Relaxed structures: Pnma YF3(010) on Cmce KO(010)

3 cells of YF3(010) on 2 of KO(010), with [100] along [001]; the film is strained by +2.4% and +0.8% in the plane and −0.8% along its normal. The learned potential PET-MAD placed the film on the substrate, for up to three pairs of terminations. DFT then relaxed up to 6 Å on each side of the interface, with the rest of the substrate held and the rest of the film rigid, and the same atoms of each slab alone.

The interface (108 F, 48 K, 48 O and 36 Y atoms), relaxed in r2SCAN+rVV10:
240
Lattice="6.4235 0 0 0 13.3273 0 0 0 56" pbc="T T F"
K 4.815 1.672 7.501
K 4.81 5.008 7.502
K 4.815 8.335 7.501
K 4.81 11.671 7.502
O 0.306 0.004 7.862
O 2.901 3.335 7.858
O 0.306 6.667 7.862
O 2.901 9.999 7.858
O 5.886 0.002 9.123
O 3.747 3.333 9.121
O 5.886 6.666 9.123
O 3.747 9.997 9.121
K 1.603 1.67 9.46
K 1.606 5.006 9.459
K 1.603 8.333 9.46
K 1.606 11.67 9.459
K 4.811 1.672 10.874
K 4.819 5.002 10.874
K 4.811 8.335 10.874
K 4.819 11.665 10.874
O 2.767 0 11.283
O 0.442 3.333 11.282
O 2.767 6.664 11.283
O 0.442 9.996 11.282
O 3.655 0 12.505
O 5.98 3.332 12.505
O 3.655 6.664 12.505
O 5.98 9.995 12.505
K 1.606 1.666 12.992
K 1.606 4.998 12.992
K 1.606 8.33 12.992
K 1.606 11.661 12.992
K 4.818 1.666 14.247
K 4.818 4.998 14.247
K 4.818 8.33 14.247
K 4.818 11.661 14.247
O 0.443 0 14.734
O 2.768 3.332 14.734
O 0.443 6.664 14.734
O 2.768 9.995 14.734
O 5.98 0 15.961
O 3.655 3.332 15.961
O 5.98 6.664 15.961
O 3.655 9.995 15.961
K 1.606 1.666 16.448
K 1.606 4.998 16.448
K 1.606 8.33 16.448
K 1.606 11.661 16.448
K 4.818 1.666 17.703
K 4.818 4.998 17.703
K 4.818 8.33 17.703
K 4.818 11.661 17.703
O 2.768 0 18.189
O 0.443 3.332 18.189
O 2.768 6.664 18.189
O 0.443 9.995 18.189
O 3.655 0 19.417
O 5.98 3.332 19.417
O 3.655 6.664 19.417
O 5.98 9.995 19.417
K 1.606 1.666 19.904
K 1.606 4.998 19.904
K 1.606 8.33 19.904
K 1.606 11.661 19.904
K 4.818 1.666 21.158
K 4.818 4.998 21.158
K 4.818 8.33 21.158
K 4.818 11.661 21.158
O 0.443 0 21.645
O 2.768 3.332 21.645
O 0.443 6.664 21.645
O 2.768 9.995 21.645
O 5.987 0.001 22.872
O 3.653 3.33 22.867
O 5.981 6.663 22.871
O 3.642 9.983 22.875
K 1.614 1.655 23.286
K 1.615 4.992 23.322
K 1.586 8.32 23.301
K 1.582 11.628 23.287
K 4.678 1.735 24.748
K 4.642 8.404 24.738
K 4.91 5.072 24.751
K 4.984 11.734 24.756
O 0.528 3.242 25.044
O 2.711 13.095 25.011
O 2.672 6.551 25.107
O 0.465 9.813 25.09
O 3.423 0.013 26.316
O 6.156 3.405 26.315
O 3.406 6.807 26.401
O 6.171 10.043 26.399
K 1.071 1.119 26.462
K 0.897 7.734 26.513
K 2.301 10.95 26.472
K 2.071 4.562 26.729
F 1.189 6.481 28.69
F 4.343 10.377 28.745
F 1.308 2.285 28.796
F 4.481 5.642 28.827
F 1.352 11.349 28.822
F 4.488 1.341 28.855
F 1.895 8.93 29.667
F 5.25 7.928 29.804
F 2.153 4.596 29.935
Y 3.08 7.012 29.879
Y 6.273 9.989 29.858
Y 3.153 11.656 30.048
F 5.414 12.344 29.969
F 2.141 0.337 30.075
Y 6.3 1.109 30.092
Y 3.111 2.562 30.089
F 5.37 3.346 30.07
Y 6.277 5.413 30.053
F 4.423 5.8 31.334
F 1.233 6.753 31.263
F 4.432 10.232 31.279
F 1.283 11.176 31.304
F 4.432 1.278 31.388
F 1.213 2.394 31.368
F 3.286 7.993 32.041
F 0.134 0.152 32.142
F 3.342 3.511 32.146
F 0.091 9.026 32.054
F 0.104 4.615 32.16
F 3.339 12.395 32.169
F 2.45 1.145 33.438
F 5.663 2.531 33.437
Y 1.438 3.231 33.446
Y 4.639 4.912 33.426
F 2.437 5.587 33.425
F 5.647 6.998 33.415
Y 1.438 7.677 33.375
Y 4.654 9.322 33.379
F 2.441 10.003 33.433
F 5.658 11.409 33.42
Y 1.432 12.075 33.413
Y 4.655 0.442 33.459
F 0.131 0.186 34.679
F 3.348 3.486 34.683
F 0.131 4.629 34.679
F 3.348 7.928 34.683
F 0.131 9.071 34.679
F 3.348 12.371 34.683
F 4.44 1.262 35.536
F 1.224 2.404 35.532
F 4.44 5.704 35.536
F 1.224 6.847 35.532
F 4.44 10.147 35.536
F 1.224 11.289 35.532
F 2.134 0.324 36.803
Y 6.351 0.983 36.803
Y 3.135 2.673 36.803
F 5.344 3.344 36.803
F 2.134 4.767 36.803
Y 6.351 5.425 36.803
Y 3.135 7.116 36.803
F 5.344 7.786 36.803
F 2.134 9.209 36.803
Y 6.351 9.867 36.803
Y 3.135 11.558 36.803
F 5.344 12.229 36.803
F 4.438 1.262 38.071
F 1.224 2.404 38.073
F 4.438 5.705 38.071
F 1.224 6.847 38.073
F 4.438 10.147 38.071
F 1.224 11.289 38.073
F 0.131 0.187 38.925
F 3.348 3.487 38.923
F 0.131 4.629 38.925
F 3.348 7.93 38.923
F 0.131 9.072 38.925
F 3.348 12.372 38.923
Y 4.642 0.469 40.193
F 2.436 1.123 40.193
F 5.651 2.547 40.195
Y 1.436 3.219 40.193
Y 4.642 4.911 40.193
F 2.436 5.566 40.193
F 5.651 6.99 40.195
Y 1.436 7.662 40.193
Y 4.642 9.354 40.193
F 2.436 10.008 40.193
F 5.651 11.432 40.195
Y 1.436 12.104 40.193
F 0.131 0.186 41.46
F 3.348 3.486 41.464
F 0.131 4.629 41.46
F 3.348 7.928 41.464
F 0.131 9.071 41.46
F 3.348 12.371 41.464
F 4.44 1.262 42.317
F 1.224 2.404 42.314
F 4.44 5.704 42.317
F 1.224 6.847 42.314
F 4.44 10.147 42.317
F 1.224 11.289 42.314
F 2.132 0.319 43.579
Y 6.348 0.995 43.592
Y 3.136 2.673 43.592
F 5.342 3.35 43.58
F 2.132 4.761 43.579
Y 6.348 5.438 43.592
Y 3.136 7.115 43.592
F 5.342 7.792 43.58
F 2.132 9.204 43.579
Y 6.348 9.88 43.592
Y 3.136 11.558 43.592
F 5.342 12.235 43.58
F 4.457 1.279 44.88
F 1.248 2.387 44.88
F 4.457 5.722 44.88
F 1.248 6.829 44.88
F 4.457 10.164 44.88
F 1.248 11.272 44.88
F 0.137 0.13 45.693
F 3.348 3.539 45.692
F 0.137 4.572 45.693
F 3.348 7.981 45.692
F 0.137 9.015 45.693
F 3.348 12.424 45.692
Y 4.684 0.386 47.005
Y 1.472 3.286 47.005
Y 4.684 4.828 47.005
Y 1.472 7.728 47.005
Y 4.684 9.27 47.005
Y 1.472 12.171 47.005
F 2.445 1.226 47.062
F 5.659 2.445 47.066
F 2.445 5.668 47.062
F 5.659 6.888 47.066
F 2.445 10.111 47.062
F 5.659 11.33 47.066
F 0.079 0.064 48.257
F 3.292 3.606 48.257
F 0.079 4.506 48.257
F 3.292 8.049 48.257
F 0.079 8.949 48.257
F 3.292 12.491 48.257

The strained slab of Pnma YF3(010) alone (108 F and 36 Y atoms), relaxed in r2SCAN+rVV10:
144
Lattice="6.4235 0 0 0 13.3273 0 0 0 33.6" pbc="T T F"
F 4.455 1.405 7.069
F 1.243 2.301 7.069
F 4.457 5.847 7.071
F 1.246 6.745 7.071
F 4.456 10.293 7.069
F 1.244 11.19 7.071
F 2.1 0.243 8.256
Y 6.272 1.092 8.312
Y 3.061 2.615 8.311
F 5.311 3.466 8.255
F 2.096 4.68 8.252
Y 6.276 5.531 8.312
Y 3.064 7.062 8.311
F 5.309 7.913 8.254
F 2.099 9.127 8.254
Y 6.274 9.978 8.312
Y 3.062 11.504 8.311
F 5.311 12.353 8.255
F 4.405 1.34 9.625
F 1.194 2.368 9.625
F 4.407 5.783 9.624
F 1.197 6.81 9.624
F 4.406 10.226 9.624
F 1.196 11.254 9.625
F 0.086 0.183 10.423
F 3.297 3.525 10.424
F 0.087 4.625 10.423
F 3.298 7.968 10.424
F 0.086 9.067 10.422
F 3.298 12.411 10.424
Y 4.621 0.466 11.717
F 2.415 1.15 11.726
F 5.627 2.558 11.724
Y 1.41 3.244 11.717
Y 4.621 4.909 11.716
F 2.415 5.593 11.727
F 5.628 7.001 11.724
Y 1.41 7.686 11.716
Y 4.621 9.351 11.717
F 2.415 10.035 11.727
F 5.628 11.443 11.725
Y 1.41 12.129 11.717
F 0.103 0.205 12.982
F 3.32 3.505 12.986
F 0.103 4.647 12.982
F 3.32 7.947 12.986
F 0.103 9.09 12.982
F 3.32 12.39 12.986
F 4.412 1.281 13.839
F 1.196 2.423 13.836
F 4.412 5.723 13.839
F 1.196 6.865 13.836
F 4.412 10.166 13.839
F 1.196 11.308 13.836
F 2.105 0.343 15.106
Y 6.323 1.001 15.106
Y 3.107 2.692 15.106
F 5.316 3.362 15.106
F 2.105 4.785 15.106
Y 6.323 5.444 15.106
Y 3.107 7.134 15.106
F 5.316 7.805 15.106
F 2.105 9.228 15.106
Y 6.323 9.886 15.106
Y 3.107 11.577 15.106
F 5.316 12.247 15.106
F 4.41 1.281 16.375
F 1.196 2.423 16.376
F 4.41 5.724 16.375
F 1.196 6.865 16.376
F 4.41 10.166 16.375
F 1.196 11.308 16.376
F 0.103 0.206 17.229
F 3.32 3.506 17.227
F 0.103 4.648 17.229
F 3.32 7.949 17.227
F 0.103 9.091 17.229
F 3.32 12.391 17.227
Y 4.614 0.488 18.496
F 2.408 1.142 18.496
F 5.623 2.566 18.498
Y 1.407 3.238 18.496
Y 4.614 4.93 18.496
F 2.408 5.584 18.496
F 5.623 7.008 18.498
Y 1.407 7.68 18.496
Y 4.614 9.372 18.496
F 2.408 10.027 18.496
F 5.623 11.451 18.498
Y 1.407 12.123 18.496
F 0.103 0.205 19.763
F 3.32 3.505 19.767
F 0.103 4.647 19.763
F 3.32 7.947 19.767
F 0.103 9.09 19.763
F 3.32 12.39 19.767
F 4.412 1.281 20.621
F 1.196 2.423 20.617
F 4.412 5.723 20.621
F 1.196 6.865 20.617
F 4.412 10.166 20.621
F 1.196 11.308 20.617
F 2.104 0.338 21.882
Y 6.319 1.014 21.895
Y 3.107 2.692 21.895
F 5.314 3.369 21.883
F 2.104 4.78 21.882
Y 6.319 5.456 21.895
Y 3.107 7.134 21.895
F 5.314 7.811 21.883
F 2.104 9.223 21.882
Y 6.319 9.899 21.895
Y 3.107 11.576 21.895
F 5.314 12.254 21.883
F 4.428 1.298 23.184
F 1.22 2.406 23.183
F 4.428 5.74 23.184
F 1.22 6.848 23.183
F 4.428 10.183 23.184
F 1.22 11.291 23.183
F 0.109 0.149 23.996
F 3.32 3.558 23.995
F 0.109 4.591 23.996
F 3.32 8 23.995
F 0.109 9.034 23.996
F 3.32 12.442 23.995
Y 4.656 0.404 25.309
Y 1.444 3.305 25.308
Y 4.656 4.847 25.309
Y 1.444 7.747 25.308
Y 4.656 9.289 25.309
Y 1.444 12.19 25.308
F 2.416 1.245 25.366
F 5.63 2.464 25.369
F 2.416 5.687 25.366
F 5.63 6.907 25.369
F 2.416 10.13 25.366
F 5.63 11.349 25.369
F 0.051 0.083 26.561
F 3.264 3.625 26.56
F 0.051 4.525 26.561
F 3.264 8.068 26.56
F 0.051 8.968 26.561
F 3.264 12.51 26.56
